Relaxed structures: amorphous SiO2/HfO2 with an oxide layer of 75% Al and 25% U

Each slab has the added oxide between SiO2 below and HfO2 above. Learned potentials melted, quenched and relaxed it. DFT then relaxed only its middle, for up to 12 steps.

A slab (Al6Hf24O111Si24U2), relaxed in r2SCAN:
167
Lattice="10.5 0 0 0 10.5 0 0 0 29" pbc="T T F"
O 0.204 5.249 5.229
O 2.096 7.242 5.362
O 9.776 2.42 5.484
O 7.091 1.838 5.629
O 10 7.893 5.584
O 7.37 8.236 5.567
O 4.869 7.239 5.698
O 8.949 10.359 5.693
Si 0.604 6.722 5.849
Si 8.625 1.405 6.115
Si 10.411 3.842 6.066
O 4.255 3.054 6.234
Si 3.409 7.758 6.207
Si 8.78 8.806 6.166
O 3.461 9.398 6.231
Si 6.324 7.329 6.42
Si 5.748 2.313 6.517
O 1.421 3.504 6.649
O 7.015 5.874 6.609
O 5.224 0.851 7.038
O 9.135 4.276 6.978
O 2.651 1.291 7.225
Si 2.862 2.906 7.155
Si 3.783 0.12 7.262
O 6.499 3.457 7.389
Si 7.624 4.631 7.433
O 0.657 6.54 7.467
O 3.221 7.095 7.685
O 8.755 1.414 7.759
O 8.639 8.682 7.814
O 6.136 8.044 7.883
Si 1.826 6.92 8.508
O 3.176 3.6 8.614
O 3.758 9.966 8.723
Si 7.291 8.768 8.773
O 7.843 4.937 8.996
O 7.026 10.352 9.021
Si 7.877 1.235 9.139
O 1.618 8.359 9.264
O 5.25 4.845 9.472
O 6.894 2.467 9.59
O 2.435 5.821 9.603
Si 3.635 4.669 9.685
Si 6.694 4.111 9.864
Si 2.726 9.418 9.879
O 7.502 8.123 10.249
O 8.971 1.041 10.3
O 1.949 0.168 10.583
O 3.611 8.601 10.975
O 3.588 3.998 11.167
O 6.98 4.318 11.399
O 1.091 2.586 11.624
Si 1.252 1.004 11.804
Si 8.838 0.761 11.898
Si 7.442 8.432 11.869
O 7.88 9.977 12.162
O 10.363 0.321 12.292
O 4.238 6.289 12.296
Si 4.319 7.918 12.254
O 5.867 8.326 12.322
Si 3.622 4.808 12.546
O 8.342 2.117 12.61
Al 8.099 3.821 12.585
O 8.34 7.414 12.73
Al 0.772 3.85 12.839
O 9.681 4.731 12.808
O 2.256 0.646 13.117
O 2.148 4.929 13.138
O 4.665 4.009 13.621
O 3.459 8.381 13.593
Al 8.778 6.069 13.732
O 4.786 0.695 13.896
O 7.398 4.926 13.854
O 0.802 2.875 14.258
Al 4.948 2.358 14.404
U 3.145 10.321 14.675
Al 5.898 4.888 14.784
O 9.295 1.075 14.95
O 5.163 6.61 14.982
O 6.351 2.915 15.209
Si 10.27 2.371 15.324
O 9.201 6.349 15.41
O 1.361 9.521 15.351
O 1.646 6.786 15.458
U 3.397 6.897 15.606
O 3.764 2.147 15.733
O 9.277 3.516 15.801
O 3.984 9.142 15.961
Hf 10.116 10.201 16.008
O 3.887 4.767 16.138
O 8.779 8.778 16.141
Al 7.649 3.537 16.217
O 0.704 1.532 16.426
O 6.715 5.042 16.383
Si 9.018 7.28 16.675
Si 3.709 3.329 16.842
O 7.801 7.009 17.806
O 2.716 7.296 17.814
O 10.243 7.281 17.832
O 2.511 3.142 17.891
O 7.531 3.171 17.982
O 4.953 3.296 18.007
O 10.337 10.233 18.091
O 5.282 6.922 18.204
O 2.347 10.345 18.21
O 7.627 10.402 18.196
O 10.337 3.164 18.329
Hf 6.381 5.211 18.338
O 5.168 10.375 18.283
Hf 1.122 1.662 18.466
Hf 1.345 8.625 18.525
Hf 6.446 8.687 18.577
Hf 6.456 1.524 18.655
O 7.899 5.187 19.608
Hf 9.083 3.434 19.702
Hf 3.76 6.833 19.657
Hf 9.224 6.802 19.687
Hf 9.049 10.344 19.732
Hf 3.738 10.41 19.73
Hf 3.647 3.478 19.778
O 2.698 5.182 19.807
O 7.928 8.534 19.916
O 7.912 1.619 20.014
O 2.636 1.683 19.956
O 2.664 8.569 20.041
O 5.214 5.013 20.076
O 10.489 8.556 20.135
O 10.448 1.413 20.179
O 5.172 1.645 20.183
O 10.297 5.17 20.217
O 5.213 8.623 20.164
O 4.037 3.344 21.833
O 9.288 3.343 21.828
O 4.037 6.843 21.829
O 9.287 6.849 21.829
O 4.037 10.344 21.831
O 9.288 10.345 21.83
O 1.316 3.347 22.027
O 6.564 3.34 22.027
O 1.315 6.849 22.022
O 6.565 6.845 22.028
O 1.316 10.348 22.025
O 6.566 10.341 22.03
Hf 0.202 1.597 22.313
Hf 5.45 1.591 22.316
Hf 0.201 5.098 22.31
Hf 5.451 5.093 22.315
Hf 0.198 8.598 22.311
Hf 5.451 8.593 22.316
Hf 2.787 3.346 23.418
Hf 8.038 3.342 23.414
Hf 2.785 6.846 23.413
Hf 8.038 6.846 23.416
Hf 2.785 10.345 23.416
Hf 8.038 10.343 23.418
O 1.64 1.597 23.842
O 4.082 1.593 23.79
O 6.891 1.594 23.843
O 9.333 1.597 23.786
O 1.641 5.098 23.837
O 4.084 5.098 23.789
O 6.893 5.092 23.838
O 9.334 5.098 23.783
O 1.635 8.598 23.841
O 4.076 8.593 23.784
O 6.886 8.594 23.849
O 9.329 8.598 23.786

A slab (Al6Hf24O111Si24U2), relaxed in r2SCAN:
167
Lattice="10.5 0 0 0 10.5 0 0 0 29" pbc="T T F"
O 7.592 0.254 5.282
O 5.003 0.852 5.272
O 8.409 8.034 5.287
O 10.147 10.115 5.508
O 2.281 0.068 5.558
O 4.732 4.597 5.722
O 7.334 5.437 5.659
O 6.743 2.852 5.827
Si 8.635 9.6 5.809
Si 6.46 1.243 5.942
O 3.147 2.494 6.025
O 2.041 4.934 5.995
Si 3.574 0.929 6.07
O 9.927 5.965 6.092
Si 8.407 6.592 6.117
Si 6.264 4.363 6.277
Si 3.355 4.049 6.41
Si 0.918 10.482 6.456
Si 0.693 5.272 6.863
O 0.814 1.424 7.179
O 8.428 9.501 7.419
O 3.861 0.274 7.546
O 6.341 0.931 7.535
O 0.218 3.897 7.528
O 7.872 6.981 7.61
O 5.873 8.886 7.726
O 0.94 9.397 7.66
O 6.105 4.55 7.909
O 3.555 4.084 8.036
O 1.153 6.205 8.091
Si 7.405 8.448 8.114
Si 5.293 10.36 8.187
Si 0.314 2.493 8.269
Si 1.337 7.872 8.473
O 9.287 2.164 8.662
Si 4.897 4.13 8.949
O 2.9 7.756 8.96
O 1.249 2.561 9.597
O 0.246 7.998 9.673
O 7.318 8.258 9.74
O 4.475 5.436 9.834
O 9.561 10.381 9.801
O 5.205 10.497 9.792
O 5.289 2.904 9.874
Si 9.064 1.38 10.054
Si 3.578 6.776 10.141
O 7.511 1.524 10.333
Si 10.437 9.299 10.606
O 4.782 7.703 10.729
Si 6.442 2.54 10.951
Si 6.351 7.945 11.022
O 1.383 9.887 11.005
O 2.347 6.416 11.115
Si 0.929 2.616 11.211
O 9.895 2.033 11.295
Si 5.249 0.029 11.428
O 7.18 3.954 11.352
O 9.37 5.902 11.649
O 0.981 4.074 11.839
Al 0.912 5.763 11.816
O 6.979 6.633 11.824
O 9.564 8.872 11.861
O 6.284 9.338 11.896
O 5.704 1.521 11.991
O 1.953 1.683 12.039
Si 7.871 5.258 12.039
O 3.786 10.261 12.026
Si 2.211 0.086 12.208
Al 9.446 7.424 12.69
O 0.549 6.864 13.214
O 8.112 4.78 13.57
O 1.745 10.012 13.628
O 4.714 5.851 13.931
O 8.346 7.734 14.026
Al 1.183 7.034 14.852
O 1.96 5.427 15.008
Si 8.333 4.409 15.135
Al 2.586 9.731 15.104
O 2.644 7.962 15.246
O 3.745 0.58 15.358
O 7.539 3 15.472
O 6.982 9.759 15.511
O 9.86 4.086 15.593
U 4.068 5.87 15.599
O 1.941 2.723 15.717
Al 1.073 4.196 15.842
O 7.791 5.825 15.846
U 7.668 7.941 15.84
O 10.383 7.127 16.014
Hf 7.63 1.18 16.29
Si 2.718 1.442 16.268
O 4.682 3.99 16.26
O 5.584 7.248 16.285
O 9.214 0.023 16.445
O 1.676 0.123 16.48
O 1.039 4.884 17.59
O 3.474 6.034 17.564
O 3.449 1.899 17.705
O 8.675 8.067 17.717
O 6.13 1.289 17.795
O 8.659 2.107 17.851
Hf 0.077 10.479 17.896
Hf 10.326 6.817 18.029
Hf 5.147 3.282 18.072
O 0.835 8.636 18.081
O 6.363 8.931 18.073
O 0.8 1.832 18.155
O 8.98 5.183 18.193
O 5.921 5.232 18.27
O 3.923 8.958 18.309
Hf 10.2 3.489 18.444
Hf 5.177 7.219 18.383
Al 5.256 10.272 18.73
Hf 2.505 5.221 19.402
Hf 2.417 1.751 19.526
O 1.311 6.773 19.541
Hf 2.344 8.643 19.49
Hf 7.851 8.713 19.529
Hf 7.685 1.612 19.582
O 6.594 3.297 19.576
Hf 7.54 5.202 19.564
O 9.193 10.449 19.636
O 3.896 3.572 19.683
O 1.488 10.463 19.672
O 1.313 3.604 19.814
O 6.626 7.058 19.816
O 4.058 0.403 19.925
O 3.844 6.917 19.961
O 9.203 7.104 19.97
O 6.626 10.441 19.959
O 9.074 3.413 20.063
O 2.79 1.769 21.599
O 8.039 1.772 21.61
O 2.788 5.273 21.604
O 8.035 5.275 21.616
O 2.786 8.764 21.599
O 8.033 8.768 21.612
O 0.066 1.77 21.805
O 5.319 1.768 21.801
O 0.064 5.27 21.804
O 5.318 5.269 21.797
O 0.062 8.766 21.808
O 5.315 8.766 21.806
Hf 4.205 0.017 22.083
Hf 9.454 0.018 22.094
Hf 4.204 3.518 22.082
Hf 9.451 3.519 22.097
Hf 4.201 7.016 22.085
Hf 9.448 7.018 22.099
Hf 1.544 1.766 23.188
Hf 6.789 1.767 23.194
Hf 1.538 5.267 23.19
Hf 6.783 5.267 23.198
Hf 1.542 8.764 23.189
Hf 6.787 8.766 23.198
O 0.397 0.018 23.617
O 2.837 0.015 23.553
O 5.642 0.019 23.617
O 8.084 0.02 23.565
O 0.396 3.52 23.619
O 2.837 3.514 23.557
O 5.64 3.52 23.614
O 8.083 3.515 23.572
O 0.395 7.015 23.621
O 2.837 7.02 23.564
O 5.64 7.014 23.617
O 8.083 7.022 23.577

A slab (Al6Hf24O111Si24U2), relaxed in r2SCAN:
167
Lattice="10.5 0 0 0 10.5 0 0 0 29" pbc="T T F"
O 1.678 7.81 5.292
O 2.26 10.498 5.525
O 1.025 2.388 5.735
O 1.518 5.007 5.79
O 9.948 6.637 5.757
O 4.038 8.484 5.944
O 7.526 5.428 6.063
Si 1.042 6.544 6.074
Si 2.509 8.99 6.05
Si 2.102 1.363 6.4
O 3.497 2.172 6.39
O 5.216 6.1 6.425
O 5.747 3.474 6.465
Si 0.705 3.779 6.51
O 9.637 4.157 6.483
O 5.687 0.768 6.55
Si 9.001 5.64 6.612
Si 6.244 4.941 6.911
Si 4.978 2.168 7.005
Si 4.938 7.596 6.953
O 6.199 8.6 7.225
O 2.074 9.091 7.603
O 1.365 6.654 7.673
Si 6.011 10.142 7.691
O 1.629 1.094 7.949
O 0.963 3.523 8.112
O 8.922 6.267 8.104
O 4.189 7.248 8.321
O 7.383 0.137 8.359
O 9.574 1.588 8.408
O 6.573 4.87 8.518
O 4.911 2.234 8.648
Si 1.471 7.997 8.598
O 4.709 10.22 8.717
Si 0.591 2.062 8.752
O 10.448 8.305 9.025
O 7.371 2.517 9.05
Si 8.236 1.189 9.227
Si 9.295 7.167 9.407
Si 4.497 1.026 9.691
Si 7.104 3.932 9.678
Si 3.953 7.328 9.915
O 2.416 7.873 9.934
O 7.822 7.659 9.953
O 3.014 0.583 10.229
O 0.804 1.981 10.333
O 8.448 4.402 10.405
O 5.223 8.173 10.548
O 5.805 3.953 10.598
O 10.006 6.357 10.642
O 3.955 5.893 10.713
O 8.328 0.943 10.847
O 5.252 1.484 11.089
Si 2.133 1.557 11.141
Si 6.675 7.668 11.122
O 3.081 2.842 11.423
Si 5.13 5.09 11.499
Si 9.412 5.115 11.498
O 6.263 6.212 11.801
O 0.006 4.054 12.077
Si 4.5 2.505 12.197
Si 8.1 1.479 12.379
O 7.353 8.392 12.386
O 1.644 1.113 12.615
O 7.563 2.971 12.66
O 4.81 4.06 12.736
O 8.543 5.593 12.797
O 9.619 1.451 13.079
O 7.262 0.507 13.327
O 4.322 1.54 13.46
U 0.581 2.656 13.581
Al 7.973 4.229 13.801
O 2.113 3.727 14.008
U 7.461 7.392 14.272
O 5.7 7.544 14.403
O 9.515 3.84 14.569
Si 4.198 0.784 14.897
O 9.156 7.242 14.921
Si 7.236 0.355 14.961
O 3.096 10.126 15.042
O 7.05 5.042 15.054
O 5.65 0.121 15.241
O 8.167 9.492 15.2
O 7.863 1.517 15.853
O 3.842 2.034 15.918
O 0.787 2.613 15.933
O 4.312 4.989 15.93
Hf 2.676 3.993 16.011
O 0.8 8.091 16.116
Al 9.79 9.124 16.056
Al 10.143 4.021 16.183
Al 2.056 9.498 16.301
O 0.487 10.466 16.313
Al 5.947 4.61 16.381
O 0.965 5.152 16.354
O 6.01 3.046 17.173
O 9.09 3.535 17.442
O 2.857 8.275 17.53
O 9.042 8.705 17.602
O 2.6 0.331 17.702
Hf 0.994 6.866 17.744
Hf 0.884 1.537 17.771
O 2.595 2.986 17.818
O 6.094 8.225 17.829
O 6.05 0.624 17.916
Hf 7.69 1.945 17.918
O 6.184 5.649 17.85
O 9.532 6.095 17.942
Hf 4.435 1.895 18.012
O 2.749 5.727 17.978
O 9.491 0.95 18.114
Hf 4.433 7.039 18.233
Hf 7.798 7.184 18.352
O 0.78 8.501 19.111
O 0.614 3.247 19.189
Hf 9.427 4.485 19.289
Hf 2.562 9.593 19.347
Hf 9.525 9.808 19.325
O 4.526 3.415 19.359
O 7.535 3.417 19.395
Hf 2.44 4.325 19.41
Hf 6.064 9.723 19.363
Al 6.03 4.523 19.583
O 4.307 8.498 19.628
O 0.91 0.484 19.732
O 4.254 0.577 19.738
O 7.747 0.569 19.776
O 0.859 5.726 19.755
O 4.534 5.846 19.846
O 7.824 8.551 19.774
O 7.78 5.841 19.863
O 2.57 9.898 21.445
O 6.067 9.9 21.445
O 9.57 9.903 21.443
O 2.568 4.648 21.456
O 6.07 4.648 21.457
O 9.571 4.649 21.459
O 2.569 1.924 21.639
O 6.069 1.924 21.643
O 9.569 1.929 21.641
O 6.071 7.172 21.649
O 9.57 7.175 21.639
O 2.57 7.172 21.65
Hf 0.819 0.809 21.927
Hf 4.318 0.808 21.925
Hf 7.819 0.811 21.926
Hf 0.819 6.057 21.94
Hf 4.32 6.058 21.941
Hf 7.82 6.057 21.941
Hf 2.57 3.39 23.035
Hf 6.069 3.39 23.037
Hf 9.57 3.391 23.039
Hf 2.57 8.646 23.032
Hf 6.071 8.647 23.031
Hf 9.57 8.645 23.026
O 0.821 4.683 23.412
O 4.318 4.683 23.41
O 7.818 4.683 23.413
O 0.818 9.936 23.398
O 4.317 9.937 23.399
O 7.816 9.936 23.395
O 0.819 2.241 23.458
O 4.318 2.241 23.456
O 7.819 2.241 23.459
O 0.815 7.496 23.461
O 4.32 7.496 23.464
O 7.823 7.497 23.461

A slab (Al6Hf24O111Si24U2), relaxed in r2SCAN:
167
Lattice="10.5 0 0 0 10.5 0 0 0 29" pbc="T T F"
O 5.72 2.302 5.218
O 0.426 2.668 5.153
O 3.056 2.138 5.275
O 8.345 2.953 5.306
O 6.562 4.777 5.784
Si 6.883 3.196 5.913
Si 9.728 3.36 6.014
Si 4.426 1.811 6.066
Si 1.737 2.535 6.109
O 10.031 4.957 6.139
O 4.343 6.039 6.108
O 3.531 8.483 6.186
O 1.696 6.511 6.287
O 4.562 0.267 6.443
Si 3.181 6.99 6.688
Si 5.746 5.693 6.833
O 1.871 3.975 6.877
Si 0.891 5.282 6.979
O 1.403 1.349 7.185
O 6.633 6.939 7.321
Si 4.098 9.515 7.309
O 4.299 2.592 7.489
O 6.863 2.815 7.508
O 9.836 2.84 7.568
O 9.449 0.381 8.043
Si 0.095 1.511 8.141
O 5.412 4.876 8.194
O 5.341 8.984 8.198
Si 5.512 3.273 8.308
O 3.284 7.019 8.323
O 7.892 8.933 8.37
O 0.522 5.616 8.517
Si 6.588 8.017 8.525
O 2.936 9.624 8.461
Si 8.481 10.202 9.127
Si 2.812 8.239 9.322
O 7.369 0.778 9.561
O 0.649 1.779 9.624
O 1.302 7.866 9.709
O 5.533 2.708 9.784
Si 0.581 6.425 9.94
O 6.45 7.22 9.921
O 9.176 9.613 10.449
Si 6.496 1.668 10.556
O 9.667 6.942 10.569
O 3.649 8.358 10.691
Si 1.27 1.968 11.095
O 2.87 2.365 11.134
O 1.339 5.528 11.064
O 5.494 0.687 11.363
Si 9.209 8.282 11.387
O 7.426 2.615 11.481
Si 6.644 6.839 11.493
O 7.06 5.295 11.777
O 0.973 0.578 11.864
O 0.492 3.174 11.866
O 7.774 7.875 12.014
Si 3.969 8.085 12.242
O 5.269 7.136 12.294
O 5.201 3.596 12.431
Si 6.836 3.82 12.429
Si 1.19 4.573 12.391
Si 3.694 2.961 12.456
O 10.119 8.834 12.595
Si 5.042 0.482 12.897
O 2.677 4.116 12.976
O 4.287 9.533 13.023
Si 0.134 10.316 13.022
O 2.765 7.64 13.201
O 3.923 1.585 13.342
O 0.3 5.198 13.547
O 9.458 0.772 13.619
O 6.39 0.451 13.757
O 7.712 3.566 13.8
O 1.264 9.916 14.12
Al 9.021 2.348 14.301
U 2.791 8.887 14.987
O 0.045 2.911 15.119
Al 0.187 4.82 15.241
O 7.067 8.326 15.23
O 4.314 7.736 15.482
U 7.311 10.317 15.545
O 7.928 1.933 15.635
O 5.324 2.716 15.725
O 6.366 5.253 15.73
Al 6.848 3.513 15.865
O 1.522 5.537 16.121
O 9.229 5.122 16.16
O 2.076 0.478 16.269
Al 1.058 1.952 16.251
O 5.461 10.317 16.258
Hf 6.004 7.012 16.375
O 1.81 8.24 16.375
O 9.035 9.948 16.395
Al 4.011 2.626 16.741
O 2.32 3.088 16.698
O 0.2 1.485 17.778
O 7.433 3.471 17.751
Hf 2.267 5.04 17.779
O 3.972 1.281 17.945
O 4.216 6.365 17.907
O 6.685 8.545 17.855
Hf 8.847 4.983 18.049
O 7.348 0.711 18.093
O 4.19 3.908 18.084
O 3.761 9.189 18.133
O 0.335 4.282 18.246
O 6.93 5.989 18.202
Hf 2.141 10.421 18.212
O 0.404 9.324 18.261
Hf 9.252 0.022 18.382
Hf 5.507 10.344 18.38
Al 5.377 5.231 18.826
O 1.902 6.648 19.139
O 9.198 6.728 19.126
Hf 7.344 2.429 19.53
Hf 0.367 2.73 19.537
Hf 3.756 7.71 19.523
O 2.051 1.373 19.633
Hf 3.843 2.529 19.645
Hf 7.198 7.614 19.557
Hf 0.337 7.851 19.591
O 5.584 1.363 19.836
O 9.172 1.448 19.802
O 8.927 9.136 19.936
O 2.194 3.882 19.98
O 5.673 3.906 20.032
O 8.954 3.921 19.966
O 5.574 9.11 20.038
O 5.439 6.583 20.064
O 2.113 9.056 20.074
O 0.318 2.729 21.681
O 3.82 2.729 21.678
O 7.327 2.727 21.681
O 0.317 7.981 21.67
O 3.819 7.981 21.671
O 7.323 7.976 21.673
O 0.317 0.008 21.865
O 3.821 0.007 21.867
O 7.32 0.004 21.862
O 0.315 5.255 21.873
O 3.817 5.254 21.874
O 7.32 5.253 21.873
Hf 2.065 4.14 22.164
Hf 5.568 4.142 22.165
Hf 9.067 4.136 22.168
Hf 2.067 9.393 22.151
Hf 5.569 9.39 22.154
Hf 9.069 9.387 22.151
Hf 0.317 1.472 23.26
Hf 3.82 1.476 23.26
Hf 7.321 1.469 23.26
Hf 0.316 6.729 23.257
Hf 3.816 6.729 23.257
Hf 7.318 6.726 23.259
O 2.07 2.767 23.635
O 5.567 2.768 23.634
O 9.069 2.764 23.643
O 2.065 8.021 23.623
O 5.564 8.022 23.629
O 9.068 8.019 23.629
O 2.068 0.326 23.68
O 5.573 0.326 23.683
O 9.067 0.321 23.681
O 2.065 5.58 23.688
O 5.568 5.582 23.687
O 9.066 5.577 23.69

A slab (Al6Hf24O111Si24U2), relaxed in r2SCAN:
167
Lattice="10.5 0 0 0 10.5 0 0 0 29" pbc="T T F"
O 8.34 2.939 5.197
O 9.342 5.638 5.436
O 2.795 9.296 5.627
O 4.373 0.968 5.785
O 0.444 3.66 5.795
O 0.24 7.899 5.761
Si 9.357 4.074 5.883
O 2.63 5.498 5.901
O 7.881 7.636 6.157
O 5.598 9.187 6.207
O 5.832 3.13 6.325
Si 9.432 7.019 6.304
Si 4.148 9.952 6.332
O 2.979 3.093 6.402
Si 1.805 4.212 6.527
O 5.072 6.774 6.495
Si 1.552 8.604 6.5
Si 4.413 2.364 6.633
Si 7.42 2.819 6.605
Si 6.339 7.835 6.771
Si 3.541 6.37 6.95
O 8.438 3.956 7.281
O 2.469 7.542 7.364
O 0.802 9.751 7.363
O 7.462 1.465 7.538
O 9.897 6.681 7.844
O 3.784 10.035 7.925
O 1.189 4.68 7.984
O 4.423 2.023 8.222
O 3.766 5.393 8.224
O 6.7 7.83 8.349
Si 0.62 0.262 8.603
O 9.77 1.144 8.589
O 1.883 1.278 8.603
Si 3.447 0.871 8.786
Si 0.252 5.694 8.845
Si 8.202 1.289 8.993
O 7.968 2.764 9.618
O 5.747 4.171 9.743
O 9.524 5.076 9.726
Si 4.457 5.199 9.702
Si 6.244 7.656 9.899
O 1.143 6.458 9.954
O 4.97 6.684 10.017
O 0.676 9.911 10.048
O 7.905 0.254 10.187
O 3.761 0.615 10.329
O 7.548 6.94 10.474
Si 6.94 3.518 10.619
O 5.845 8.971 10.724
O 3.469 4.648 10.869
Si 8.615 5.823 10.857
O 7.747 4.606 11.509
Si 0.743 6.547 11.543
Si 7.924 1.065 11.612
O 6.672 2.179 11.557
Si 0.832 9.554 11.647
Si 3.276 0.913 11.834
O 9.633 6.684 11.761
O 1.384 8.009 11.975
O 9.216 1.843 12.097
O 2.817 2.425 12.052
Al 5.812 9.74 12.229
Si 3.589 3.859 12.304
O 2.128 10.373 12.259
O 1.125 5.275 12.398
O 3.897 6.793 12.462
O 10.036 9.819 12.53
O 4.628 0.556 12.701
O 5.131 3.593 12.655
O 7.203 0.181 12.752
O 2.996 4.367 13.738
O 5.623 8.744 13.662
Hf 5.885 2.077 13.755
Al 9.322 2.28 13.759
U 3.481 7.663 13.93
Al 1.252 4.75 14.091
O 7.7 2.939 14.275
O 10.443 3.479 14.339
Al 9.671 9.819 14.274
O 1.658 6.486 14.698
O 8.152 9.061 14.684
O 6.977 5.874 14.813
O 9.688 5.99 14.82
O 9.823 1.019 14.875
O 0.3 8.662 14.92
Si 6.606 9.249 14.931
O 4.71 2.686 15.138
O 4.447 6.229 15.067
O 3.188 9.011 15.238
O 6.252 0.331 15.325
Si 0.263 7.123 15.317
U 8.129 4.734 15.633
O 1.763 4.06 15.842
Hf 3.79 4.302 15.834
O 1.939 1.13 16.047
Hf 0.597 2.47 16.193
O 6.013 8.397 16.16
Al 2.873 10.266 16.47
O 5.901 4.462 16.758
Hf 5.797 6.571 16.829
O 9.085 3.448 16.852
O 0.228 6.982 16.916
Al 6.078 0.459 17.131
O 7.995 6.152 17.234
O 4.344 0.181 17.379
O 3.886 6.08 17.398
O 3.621 3.255 17.701
O 6.661 1.985 17.788
O 2.264 9.352 17.861
O 9.993 9.95 17.858
O 6.982 9.925 18.213
O 0.654 3.022 18.279
Hf 0.566 8.276 18.271
Hf 5.545 3.357 18.553
O 6.072 6.767 18.842
Hf 9.111 3.225 18.986
O 7.268 4.296 19.171
O 1.747 7.028 19.231
Hf 8.604 10.068 19.173
Hf 2.48 2.848 19.325
Hf 7.945 6.26 19.297
Hf 3.626 6.614 19.286
Hf 3.504 10.295 19.259
O 1.958 1.024 19.451
O 9.327 8.111 19.62
O 4.446 1.641 19.717
O 9.278 1.407 19.76
O 4.195 4.675 19.814
O 9.618 4.965 19.761
O 4.247 8.471 19.811
O 3.063 3.09 21.426
O 8.315 3.09 21.416
O 3.065 6.589 21.427
O 8.316 6.59 21.416
O 3.063 10.092 21.427
O 8.314 10.091 21.417
O 0.342 3.087 21.616
O 5.589 3.086 21.621
O 0.343 6.587 21.614
O 5.59 6.585 21.62
O 0.341 10.085 21.618
O 5.589 10.086 21.621
Hf 4.476 1.336 21.913
Hf 9.729 1.336 21.901
Hf 4.476 4.835 21.913
Hf 9.728 4.836 21.901
Hf 4.478 8.335 21.912
Hf 9.729 8.336 21.901
Hf 1.811 3.085 23.009
Hf 7.066 3.085 23.003
Hf 1.811 6.585 23.008
Hf 7.065 6.585 23.002
Hf 1.812 10.085 23.009
Hf 7.066 10.085 23.003
O 0.665 1.336 23.429
O 3.106 1.339 23.386
O 5.919 1.335 23.434
O 8.359 1.338 23.373
O 0.664 4.837 23.43
O 3.106 4.836 23.384
O 5.918 4.835 23.434
O 8.358 4.838 23.372
O 0.664 8.335 23.431
O 3.106 8.338 23.383
O 5.918 8.335 23.434
O 8.358 8.337 23.371
